Relaxed surfaces of Ti3Cr4C7 (R-3m)

Miller indices refer to the conventional cell with roughly a = 2.9 Å, c = 52.0 Å. A slab's termination, or an adsorbate's site, needn't be the most stable one. Unless it was free, the lattice is the bulk crystal's, which may come from another functional.

A (01-12) slab (35 C, 20 Cr and 15 Ti atoms), relaxed in PBEsol:
70
Lattice="2.8711 0 0 0 17.3702 0 0 0 28.8464" pbc="T T F"
Cr 0 12.156 7.661
C 1.436 10.908 7.937
Cr 0 14.696 7.964
C 1.436 13.346 8.422
C 1.436 15.858 8.483
Ti 0 9.563 8.68
C 1.436 8.174 9.255
Ti 0 17.005 9.514
Cr 1.436 11.881 9.828
Ti 0 6.872 10.093
Cr 1.436 14.461 10.116
C 1.436 0.86 10.388
C 0 10.659 10.46
C 1.436 5.47 10.785
C 0 13.079 10.801
C 0 15.521 10.992
C 1.436 3.106 11.166
Ti 1.436 9.303 11.164
Cr 0 1.805 11.464
Cr 0 4.343 11.683
C 0 7.942 11.849
Ti 1.436 16.694 11.969
Cr 0 11.619 12.245
Cr 0 14.189 12.524
Ti 1.436 6.634 12.643
C 0 0.513 12.937
C 1.436 10.43 12.949
C 1.436 12.819 13.193
C 0 2.9 13.281
C 0 5.29 13.393
C 1.436 15.217 13.456
Ti 0 9.066 13.673
Cr 1.436 1.548 13.892
Cr 1.436 4.106 14.149
C 1.436 7.736 14.423
Ti 0 16.421 14.423
Cr 1.436 11.366 14.698
Cr 1.436 13.924 14.954
Ti 0 6.406 15.173
C 1.436 0.255 15.39
C 0 10.182 15.453
C 0 12.572 15.565
C 1.436 2.653 15.653
C 1.436 5.042 15.897
C 0 14.959 15.91
Ti 1.436 8.838 16.204
Cr 0 1.283 16.322
Cr 0 3.853 16.602
Ti 1.436 16.148 16.877
C 0 7.53 16.997
Cr 0 11.129 17.163
Cr 0 13.667 17.383
Ti 1.436 6.169 17.682
C 1.436 12.366 17.68
C 0 17.321 17.854
C 0 2.393 18.045
C 1.436 10.002 18.061
C 0 4.813 18.387
C 1.436 14.612 18.458
Cr 1.436 1.011 18.731
Ti 0 8.6 18.753
Cr 1.436 3.591 19.019
Ti 0 15.837 19.332
C 1.436 7.298 19.591
Ti 0 5.909 20.166
C 1.436 2.126 20.424
C 1.436 16.984 20.363
Cr 0 0.776 20.882
C 1.436 4.564 20.91
Cr 0 3.316 21.185

A (0 1 -1 14) slab (35 C, 20 Cr and 15 Ti atoms), relaxed in PBEsol:
70
Lattice="2.8711 0 0 0 20.8233 0 0 0 24.3119" pbc="T T F"
C 0 11.159 7.545
Cr 1.436 12.565 7.586
C 1.436 4.872 7.743
C 1.436 1.629 7.914
Ti 0 3.364 7.906
Ti 0 6.423 7.877
C 1.436 7.986 7.852
C 0 17.905 7.878
Cr 0 9.292 8.1
Ti 0 15.646 8.139
Cr 0 0.415 8.281
C 0 19.217 8.48
C 0 13.427 8.591
Cr 1.436 17.78 9.046
C 1.436 9.876 9.47
Cr 0 11.423 9.492
C 1.436 15.915 9.523
C 0 3.487 9.949
C 0 6.549 9.94
Ti 1.436 5.009 9.957
Cr 1.436 7.925 9.963
C 0 0.411 10.137
Ti 1.436 1.974 10.089
Ti 1.436 13.91 10.068
Cr 1.436 19.849 10.248
C 1.436 11.914 10.756
Cr 0 16.351 10.903
C 1.436 17.881 11.015
C 0 8.523 11.367
Cr 1.436 10.033 11.479
C 0 14.507 11.52
Cr 0 6.548 11.948
Ti 0 3.633 12.088
C 1.436 5.166 12.067
Ti 0 0.565 12.224
C 1.436 2.099 12.156
Ti 0 12.51 12.156
C 1.436 19.855 12.245
Cr 0 18.473 12.364
C 0 10.514 12.792
Cr 1.436 14.988 12.833
C 0 16.498 12.945
C 1.436 7.14 13.297
Cr 0 8.669 13.409
C 1.436 13.106 13.555
Cr 1.436 5.171 14.064
Ti 1.436 2.224 14.222
C 0 3.787 14.175
Ti 1.436 11.111 14.244
Cr 1.436 17.096 14.349
C 0 0.71 14.363
C 0 18.472 14.372
Ti 1.436 20.012 14.355
C 1.436 9.106 14.789
Cr 0 13.598 14.819
C 1.436 15.145 14.842
Cr 1.436 7.241 15.266
C 0 11.594 15.721
C 0 5.804 15.832
Cr 0 3.783 16.031
Ti 0 9.375 16.173
Cr 0 15.729 16.212
Ti 0 0.833 16.406
C 1.436 2.568 16.398
C 0 7.116 16.434
Ti 0 18.598 16.435
C 1.436 17.035 16.46
C 1.436 20.149 16.569
Cr 1.436 12.455 16.726
C 0 13.862 16.767

A (01-18) slab (35 C, 20 Cr and 15 Ti atoms), relaxed in PBEsol:
70
Lattice="2.8711 0 0 0 18.5186 0 0 0 26.4675" pbc="T T F"
C 0 14.558 7.487
C 1.436 9.586 7.807
Cr 0 10.871 7.798
Ti 0 8.103 8.175
C 1.436 6.616 8.368
Ti 1.436 15.714 8.53
Cr 0 13.315 8.698
C 1.436 1.136 8.842
Ti 0 5.16 8.835
C 1.436 11.805 8.842
Cr 0 18.486 8.998
C 1.436 3.621 9.146
Cr 0 2.362 9.674
C 0 16.726 9.737
C 1.436 14.083 9.773
Cr 1.436 10.033 9.869
C 0 8.691 10.176
Ti 1.436 7.203 10.507
C 0 5.713 10.811
C 0 0.441 10.86
Cr 1.436 12.393 10.885
Ti 0 15.011 10.961
Cr 1.436 17.493 11.042
C 0 10.906 11.137
Ti 1.436 4.25 11.236
C 0 2.739 11.572
Cr 1.436 1.394 12.005
C 0 13.15 12.016
Cr 0 9.118 12.158
C 1.436 15.898 12.184
C 1.436 7.796 12.531
Ti 0 6.294 12.87
Cr 0 11.49 13.121
C 1.436 18.127 13.064
C 1.436 4.808 13.234
Ti 1.436 14.067 13.234
Cr 0 16.645 13.346
C 1.436 10.008 13.403
Ti 0 3.322 13.598
C 1.436 1.821 13.937
Cr 0 0.498 14.31
C 1.436 12.236 14.283
Cr 1.436 8.222 14.463
C 0 14.985 14.452
C 0 6.877 14.895
Ti 1.436 5.367 15.231
C 0 17.229 15.331
Cr 1.436 10.642 15.426
Ti 0 13.124 15.507
C 0 9.175 15.607
Cr 1.436 15.742 15.583
C 0 3.903 15.656
Ti 1.436 2.414 15.96
C 0 0.925 16.291
Cr 1.436 18.101 16.599
C 0 11.409 16.73
C 1.436 14.051 16.695
Cr 0 7.254 16.794
C 1.436 5.995 17.322
Cr 0 9.649 17.47
Ti 0 4.456 17.632
C 1.436 8.48 17.625
C 1.436 16.33 17.625
Cr 0 14.82 17.769
Ti 1.436 12.421 17.938
C 1.436 3.001 18.099
Ti 0 1.513 18.293
C 1.436 0.03 18.66
Cr 0 17.264 18.67
C 0 13.577 18.981

A (10-11) slab (35 C, 20 Cr and 15 Ti atoms), relaxed in PBEsol with the first 35 atoms held:
70
Lattice="2.8711 0 0 -1.4355 17.3108 0 0 0 29.1954" pbc="T T F"
Ti 0 10.072 11.726
C 0 6.212 11.911
C 0 3.839 12.025
C 0 1.461 12.139
Cr 1.436 15.053 12.317
Cr 1.436 12.519 12.439
C 1.436 8.834 12.615
Cr 1.436 5.149 12.792
Cr 1.436 2.615 12.913
C 0 16.207 13.092
C 0 13.829 13.206
C 0 11.456 13.319
Ti 0 7.596 13.504
Ti 0 0.238 13.857
Ti 1.436 10.191 14.21
C 1.436 6.331 14.395
C 1.436 3.958 14.508
C 1.436 1.58 14.622
Cr 0 15.172 14.801
Cr 0 12.638 14.922
C 0 8.953 15.099
Cr 0 5.268 15.275
Cr 0 2.734 15.397
C 1.436 16.326 15.575
C 1.436 13.948 15.689
C 1.436 11.575 15.803
Ti 1.436 7.715 15.988
Ti 1.436 0.357 16.341
Ti 0 10.31 16.693
C 0 6.45 16.878
C 0 4.077 16.992
C 0 1.699 17.106
Cr 1.436 15.291 17.284
Cr 1.436 12.757 17.406
C 1.436 9.072 17.582
Cr 1.436 14.868 7.707
Cr 1.436 12.334 7.797
C 0 16.089 8.053
C 0 11.152 8.268
C 0 13.616 8.378
Ti 0 0.033 8.908
Ti 1.436 9.966 9.214
C 1.436 1.383 9.593
Cr 0 14.966 9.883
C 1.436 3.849 9.966
C 0 8.685 9.99
Cr 0 12.393 9.994
Cr 0 2.431 10.441
Cr 0 4.914 10.485
C 1.436 16.13 10.599
C 1.436 11.298 10.818
C 1.436 13.713 10.774
Ti 1.436 7.545 10.951
Ti 1.436 0.116 11.394
Cr 1.436 5.4 17.719
C 0 14.035 17.784
Cr 1.436 2.846 17.878
C 0 16.413 18.157
C 0 11.677 18.42
Ti 0 7.861 18.469
Ti 0 0.455 18.81
Ti 1.436 10.366 19.237
C 1.436 6.628 19.309
C 1.436 4.18 19.453
C 1.436 1.722 19.664
Cr 0 2.928 20.098
Cr 0 5.565 20.097
C 0 9.142 20.264
Ti 1.436 7.822 20.987
C 0 6.35 21.64

A (01-15) slab (35 C, 20 Cr and 15 Ti atoms), relaxed in PBEsol with the first 30 atoms held:
70
Lattice="2.8711 0 0 1.4355 17.7806 0 0 0 28.2487" pbc="T T F"
Ti 1.436 8.299 11.579
C 2.871 12.073 11.631
C 1.436 17.117 11.988
C 2.871 6.862 12.087
C 2.871 14.388 12.186
C 2.871 1.651 12.542
Ti 1.436 5.425 12.595
Cr 2.871 10.449 12.946
Cr 1.436 0.228 13.054
C 2.871 3.961 13.096
Ti 1.436 15.463 13.296
C 1.436 9.183 13.495
Cr 2.871 12.917 13.538
Cr 1.436 2.695 13.645
Ti 2.871 7.72 13.997
C 1.436 11.493 14.049
C 2.871 16.537 14.405
C 1.436 6.283 14.505
C 1.436 13.809 14.604
C 1.436 1.072 14.96
Ti 2.871 4.846 15.013
Cr 1.436 9.87 15.364
C 1.436 3.382 15.514
Cr 1.436 17.429 15.471
Ti 2.871 14.883 15.714
C 2.871 8.604 15.913
Cr 1.436 12.337 15.956
Cr 2.871 2.116 16.063
Ti 1.436 7.14 16.415
C 2.871 10.914 16.467
C 2.871 15.238 7.524
Cr 2.871 11.57 8.347
Ti 1.436 16.55 8.467
C 1.436 10.303 8.553
Cr 2.871 14.151 8.869
Ti 2.871 8.891 9.136
C 1.436 12.656 9.23
C 2.871 17.706 9.44
C 1.436 7.45 9.519
C 1.436 15.033 9.852
Ti 2.871 6.057 10.152
C 1.436 2.131 10.522
Cr 1.436 11.03 10.519
Cr 2.871 0.799 10.64
C 1.436 4.564 10.578
Ti 2.871 16.084 10.913
C 2.871 9.743 11.039
Cr 2.871 3.291 11.249
Cr 1.436 13.508 11.17
C 1.436 15.926 16.84
C 2.871 5.716 16.985
C 2.871 13.257 17.067
C 2.871 0.519 17.331
Ti 1.436 4.277 17.455
Cr 2.871 9.203 17.779
Cr 2.871 16.863 17.843
C 2.871 2.853 17.973
Cr 2.871 11.669 18.179
Ti 1.436 14.328 18.175
C 1.436 8.007 18.422
Cr 1.436 1.58 18.453
C 1.436 10.524 18.495
Ti 2.871 6.514 18.885
C 2.871 15.309 19.307
C 1.436 5.142 19.52
C 2.871 17.746 19.66
Ti 2.871 3.705 19.893
Cr 1.436 16.378 19.993
C 1.436 2.3 20.468
Cr 2.871 1.04 20.582

A (10-14) slab (35 C, 20 Cr and 15 Ti atoms), relaxed in PBEsol:
70
Lattice="2.8711 0 0 0 17.6059 0 0 0 28.6974" pbc="T T F"
C 0 11.49 7.496
Ti 1.436 10.126 8.309
Cr 0 15.016 8.56
C 1.436 16.27 8.819
Cr 0 12.445 8.941
C 0 8.899 9.192
C 1.436 13.885 9.402
Ti 0 0.026 9.488
C 1.436 11.491 9.852
C 1.436 1.458 9.99
C 1.436 3.934 10.063
Ti 1.436 7.825 10.311
Cr 0 5.065 10.4
Cr 0 2.61 10.703
Ti 0 10.384 10.839
Cr 1.436 15.404 10.76
Cr 1.436 12.897 11.29
C 0 16.658 11.32
C 0 6.672 11.422
C 1.436 9.251 11.812
C 0 14.3 11.836
Ti 1.436 0.448 11.932
C 0 4.288 12.158
C 0 11.945 12.272
C 0 1.886 12.492
Cr 1.436 5.707 12.581
Ti 0 8.171 12.888
Cr 1.436 3.156 13.12
Cr 0 15.856 13.178
Ti 1.436 10.824 13.318
Cr 0 13.343 13.69
C 1.436 17.105 13.777
C 1.436 7.08 13.979
C 1.436 14.752 14.23
Ti 0 0.936 14.349
C 0 9.739 14.349
C 1.436 4.727 14.468
C 1.436 12.399 14.719
C 1.436 2.373 14.921
Cr 0 6.135 15.008
Ti 1.436 8.655 15.38
Cr 0 3.622 15.519
Cr 1.436 16.323 15.578
Ti 0 11.307 15.809
Cr 1.436 13.771 16.116
C 0 17.592 16.205
C 0 7.533 16.426
C 0 15.191 16.539
Ti 1.436 1.424 16.765
C 0 5.179 16.861
C 1.436 10.228 16.886
C 0 12.807 17.276
C 0 2.821 17.377
Cr 1.436 6.582 17.407
Cr 1.436 4.075 17.937
Ti 0 9.095 17.859
Cr 0 16.869 17.994
Cr 0 14.413 18.298
Ti 1.436 11.653 18.386
C 1.436 15.545 18.635
C 1.436 0.415 18.707
C 1.436 7.987 18.845
Ti 0 1.846 19.21
C 1.436 5.594 19.296
C 0 10.579 19.505
Cr 0 7.033 19.757
C 1.436 3.209 19.878
Cr 0 4.463 20.137
Ti 1.436 9.352 20.388
C 0 7.989 21.201

A (0 1 -1 11) slab (35 C, 20 Cr and 15 Ti atoms), relaxed in PBEsol with the first 27 atoms held:
70
Lattice="2.8711 0 0 1.4355 19.5472 0 0 0 25.4715" pbc="T T F"
Cr 2.871 7.743 10.733
C 1.436 6.237 10.876
Ti 1.436 10.27 11.128
C 1.436 14.302 11.38
Cr 2.871 12.796 11.523
Cr 1.436 4.339 11.749
C 2.871 2.977 11.967
C 1.436 8.344 11.986
Ti 1.436 1.434 12.091
C 1.436 19.464 12.228
Ti 2.871 17.946 12.364
C 2.871 11.036 12.469
C 1.436 16.403 12.488
Cr 2.871 15.041 12.707
Cr 1.436 6.584 12.932
C 2.871 5.078 13.075
Ti 2.871 9.11 13.327
C 2.871 13.143 13.58
Cr 1.436 11.637 13.723
Cr 2.871 3.179 13.948
C 1.436 1.817 14.167
C 2.871 7.184 14.186
Ti 2.871 0.275 14.291
C 2.871 18.304 14.427
Ti 1.436 16.786 14.564
C 1.436 9.877 14.669
C 2.871 15.244 14.688
C 2.871 5.264 7.412
C 2.871 2.246 7.636
Ti 1.436 3.769 7.634
Cr 1.436 6.545 7.555
C 1.436 10.332 7.623
Ti 1.436 0.788 7.92
C 1.436 18.635 8.038
C 2.871 14.184 8.333
Cr 2.871 17.462 8.49
C 2.871 7.391 8.667
Cr 1.436 8.941 8.665
Ti 2.871 11.376 8.796
C 2.871 15.47 8.944
Cr 2.871 5.498 9.521
Cr 1.436 13.947 9.453
C 1.436 4.138 9.707
C 2.871 9.557 9.826
Ti 2.871 2.623 9.858
C 1.436 1.111 9.955
C 1.436 12.166 10.181
Ti 1.436 19.164 10.181
C 2.871 17.608 10.322
Cr 1.436 16.194 10.508
Cr 1.436 13.904 14.88
Cr 2.871 5.485 15.15
C 1.436 4.007 15.186
Ti 1.436 7.978 15.52
C 1.436 12.045 15.675
Cr 2.871 10.504 15.848
Cr 1.436 1.931 16.107
C 2.871 0.597 16.436
C 1.436 6.109 16.504
Ti 2.871 18.579 16.493
Ti 2.871 15.585 16.765
C 1.436 17.079 16.764
C 2.871 8.717 16.895
Cr 2.871 12.756 16.963
C 1.436 14.064 16.991
C 2.871 3.058 17.086
Cr 1.436 4.245 17.097
Ti 2.871 6.846 17.721
C 2.871 11.003 17.766
Cr 1.436 9.628 17.888

A (0 1 -1 17) slab (84 C, 48 Cr and 36 Ti atoms), relaxed in PBEsol with the first 64 atoms held:
168
Lattice="5.7421 0 0 1.4355 22.3046 0 0 0 26.7266" pbc="T T F"
C 1.436 15.304 11.051
C 4.307 15.304 11.051
Cr 2.871 16.683 11.106
Cr 5.742 16.683 11.106
C 1.436 2.373 11.205
C 4.307 2.373 11.205
Ti 1.436 0.315 11.667
Ti 4.307 0.315 11.667
C 2.871 20.562 12.128
C 5.742 20.562 12.128
Cr 1.436 6.252 12.228
Cr 4.307 6.252 12.228
C 2.871 7.631 12.282
C 5.742 7.631 12.282
Ti 1.436 9.167 12.465
Ti 4.307 9.167 12.465
Cr 2.871 2.714 12.552
Cr 5.742 2.714 12.552
C 2.871 10.682 12.63
C 5.742 10.682 12.63
C 1.436 17.146 12.552
C 4.307 17.146 12.552
C 1.436 4.219 12.709
C 4.307 4.219 12.709
Cr 2.871 18.65 12.708
Cr 5.742 18.65 12.708
Ti 1.436 12.197 12.796
Ti 4.307 12.197 12.796
C 2.871 13.734 12.979
C 5.742 13.734 12.979
Cr 1.436 15.113 13.033
Cr 4.307 15.113 13.033
C 2.871 0.802 13.133
C 5.742 0.802 13.133
Ti 1.436 21.049 13.594
Ti 4.307 21.049 13.594
C 1.436 18.992 14.056
C 4.307 18.992 14.056
Cr 2.871 4.681 14.155
Cr 5.742 4.681 14.155
C 1.436 6.06 14.21
C 4.307 6.06 14.21
Ti 2.871 7.597 14.392
Ti 5.742 7.597 14.392
Cr 1.436 1.144 14.48
Cr 4.307 1.144 14.48
C 2.871 15.575 14.479
C 5.742 15.575 14.479
C 2.871 2.648 14.637
C 5.742 2.648 14.637
C 1.436 9.112 14.558
C 4.307 9.112 14.558
Cr 1.436 17.08 14.636
Cr 4.307 17.08 14.636
Ti 2.871 10.627 14.723
Ti 5.742 10.627 14.723
C 1.436 12.163 14.906
C 4.307 12.163 14.906
Cr 2.871 13.542 14.961
Cr 5.742 13.542 14.961
C 2.871 21.536 15.06
C 5.742 21.536 15.06
Ti 2.871 19.479 15.522
Ti 5.742 19.479 15.522
C 4.305 6.002 7.926
Ti 4.306 3.746 7.957
C 1.37 0.984 8.265
C 4.302 1.406 8.271
C 2.885 10.654 8.369
C 5.743 10.653 8.369
Cr 4.312 9.397 8.548
C 4.305 7.245 8.647
Cr 1.441 9.403 8.57
Ti 1.447 12.389 8.589
Ti 4.32 12.387 8.587
C 2.89 13.883 8.614
C 5.761 13.886 8.615
C 7.01 20.247 8.629
C 5.743 19.74 8.808
Cr 2.693 5.808 8.927
Cr 5.918 5.813 8.928
Ti 1.469 15.392 8.941
Ti 4.321 15.401 8.94
Cr 5.77 22.021 8.932
C 1.437 7.367 8.951
C 5.791 16.873 9.031
C 2.92 16.959 8.999
Cr 2.719 21.757 8.98
C 2.769 3.909 9.17
C 5.839 3.921 9.173
Cr 1.441 18.219 9.271
Cr 4.48 18.225 9.282
Ti 2.83 1.9 9.694
Ti 5.759 1.935 9.724
C 4.287 22.058 10.16
Cr 2.871 7.814 10.336
Cr 5.745 7.815 10.337
C 7.148 22.158 10.26
C 1.438 9.246 10.404
C 4.309 9.219 10.383
Cr 1.437 4.236 10.613
Cr 4.302 4.263 10.639
Ti 2.876 10.781 10.559
Ti 5.745 10.781 10.558
C 1.44 12.289 10.636
C 4.312 12.288 10.633
C 2.907 18.682 10.634
C 5.778 18.655 10.735
C 2.889 5.753 10.835
C 5.722 5.753 10.835
Ti 2.877 13.793 10.852
Ti 5.747 13.793 10.851
Cr 1.413 20.183 10.855
Cr 4.314 20.185 10.863
C 2.871 17.414 16.009
C 5.742 17.415 16.014
Cr 1.436 3.125 16.097
Cr 4.307 3.126 16.101
C 2.871 4.477 16.203
C 5.742 4.477 16.203
Cr 1.414 21.91 16.334
Cr 4.328 21.91 16.335
Ti 1.436 5.992 16.354
Ti 4.306 5.993 16.357
C 1.431 14.043 16.387
C 4.311 14.043 16.387
C 1.435 1.144 16.5
C 4.306 1.146 16.498
C 2.871 7.503 16.562
C 5.742 7.502 16.562
Ti 1.436 9.013 16.629
Ti 4.306 9.013 16.628
Cr 2.871 15.542 16.648
Cr 5.742 15.513 16.605
C 2.871 10.557 16.773
C 5.742 10.557 16.775
Cr 1.437 11.981 16.825
Cr 4.305 11.981 16.825
C 1.451 19.981 17
C 4.291 19.981 17
Ti 1.411 17.869 17.422
Ti 4.331 17.869 17.422
Cr 2.896 1.552 17.908
Cr 5.717 1.552 17.908
C 1.478 15.885 18.1
C 4.264 15.885 18.1
C 1.435 2.844 18.203
C 4.306 2.856 18.217
C 5.742 12.601 18.201
Cr 5.742 20.271 18.185
Cr 2.871 20.962 18.187
Ti 2.869 4.391 18.295
Ti 5.744 4.391 18.295
C 2.871 12.601 18.258
Cr 1.407 13.947 18.308
Cr 4.335 13.947 18.308
C 4.489 21.946 18.356
C 6.994 21.946 18.356
C 1.435 5.916 18.598
C 4.307 5.919 18.599
Ti 2.871 7.421 18.61
Ti 5.742 7.423 18.609
Cr 2.871 10.437 18.608
Cr 5.742 10.431 18.611
C 1.436 9.183 18.827
C 4.306 9.183 18.827
C 5.742 18.41 18.903
Ti 5.742 16.405 19.32

A (0 1 -1 11) slab (70 C, 40 Cr and 30 Ti atoms), relaxed in PBEsol:
140
Lattice="5.7421 0 0 1.4355 19.5472 0 0 0 25.6971" pbc="T T F"
Ti 1.435 19.514 7.483
C 2.874 12.267 8.004
C 5.739 12.267 8.004
Cr 1.395 2.525 8.105
Cr 4.347 2.525 8.105
C 2.871 3.661 8.081
C 5.742 3.749 8.076
C 2.871 9.24 8.223
C 5.742 9.241 8.224
Ti 4.307 10.746 8.202
Ti 1.436 10.751 8.2
Cr 4.307 13.535 8.168
Cr 1.436 13.552 8.194
C 1.435 17.621 8.225
C 4.307 17.233 8.282
Ti 1.435 7.738 8.521
Ti 4.307 7.738 8.522
C 1.471 0.689 8.607
C 4.27 0.69 8.607
C 2.871 6.161 8.653
C 5.742 6.167 8.655
Cr 1.44 4.846 9.037
Cr 4.302 4.846 9.036
C 2.859 14.392 9.298
C 5.754 14.392 9.298
Cr 4.307 15.889 9.341
Cr 1.436 15.959 9.252
Ti 2.9 18.375 9.54
Ti 5.713 18.375 9.541
Cr 2.871 1.299 9.982
Cr 5.742 1.328 10.034
C 1.424 2.782 10.014
C 4.318 2.78 10.014
Cr 2.877 12.476 10.106
Cr 5.736 12.476 10.106
C 1.436 11.102 10.255
C 4.306 11.098 10.258
Ti 2.87 9.578 10.413
Ti 5.743 9.579 10.415
C 1.435 8.059 10.546
C 4.307 8.058 10.546
C 2.854 16.486 10.487
C 5.759 16.486 10.486
Ti 2.871 6.551 10.801
Ti 5.742 6.552 10.8
C 1.436 19.141 10.898
C 4.306 19.143 10.899
C 1.436 5.007 10.96
C 4.306 5.007 10.96
Cr 2.871 3.609 11.235
Cr 5.742 3.621 11.244
Cr 2.859 14.691 11.383
Cr 5.755 14.692 11.382
C 1.436 13.181 11.471
C 4.307 13.191 11.474
Ti 4.307 17.245 11.779
Ti 1.435 17.262 11.775
C 2.871 1.712 12.08
C 5.742 1.717 12.09
Cr 1.434 0.214 12.172
Cr 4.307 0.212 12.175
Cr 1.436 11.293 12.275
Cr 4.307 11.292 12.275
C 2.871 9.93 12.49
C 5.742 9.933 12.495
C 1.434 15.291 12.603
C 4.308 15.286 12.596
Ti 1.435 8.397 12.657
Ti 4.307 8.397 12.657
C 2.871 6.874 12.848
C 5.742 6.875 12.849
Ti 1.436 5.352 13.04
Ti 4.306 5.352 13.04
C 2.873 18.005 13.094
C 5.74 18.01 13.101
C 2.871 3.816 13.202
C 5.742 3.819 13.207
Cr 1.435 2.456 13.422
Cr 4.307 2.457 13.422
Cr 1.437 13.535 13.525
Cr 4.306 13.537 13.522
C 2.871 12.032 13.607
C 5.743 12.037 13.617
Ti 2.872 16.034 13.922
Ti 5.742 16.051 13.918
C 1.435 0.568 14.226
C 4.306 0.558 14.223
Cr 1.448 18.605 14.314
Cr 4.293 18.604 14.315
Cr 2.871 10.127 14.453
Cr 5.742 10.14 14.462
C 1.435 8.741 14.737
C 4.307 8.741 14.737
C 2.871 14.155 14.799
C 5.743 14.153 14.798
Ti 2.871 7.197 14.897
Ti 5.742 7.198 14.896
C 1.436 5.69 15.151
C 4.306 5.69 15.151
C 1.452 16.81 15.21
C 4.29 16.81 15.211
Ti 2.87 4.17 15.282
Ti 5.743 4.171 15.284
C 1.435 2.647 15.442
C 4.307 2.651 15.439
Cr 2.877 1.272 15.591
Cr 5.736 1.273 15.591
C 1.447 10.967 15.683
C 4.296 10.969 15.683
Cr 2.871 12.421 15.663
Cr 5.743 12.45 15.715
Ti 1.406 14.921 16.157
Ti 4.336 14.921 16.156
Cr 2.871 17.337 16.445
Cr 5.742 17.407 16.356
C 1.447 18.904 16.399
C 4.295 18.904 16.399
Cr 1.431 8.903 16.661
Cr 4.311 8.902 16.661
C 2.871 7.582 17.042
C 5.742 7.588 17.044
C 1.4 13.06 17.09
C 4.343 13.059 17.09
Ti 1.436 6.011 17.176
Ti 4.306 6.011 17.175
C 5.742 16.063 17.415
Cr 1.435 0.197 17.503
Cr 4.307 0.214 17.529
Ti 1.435 2.998 17.497
Ti 4.307 3.003 17.496
C 2.871 4.508 17.473
C 5.743 4.509 17.474
C 2.872 15.675 17.472
C 2.871 10 17.621
C 5.742 10.088 17.616
Cr 1.477 11.224 17.592
Cr 4.266 11.223 17.592
C 2.874 1.482 17.693
C 5.739 1.482 17.694
Ti 2.872 13.782 18.214
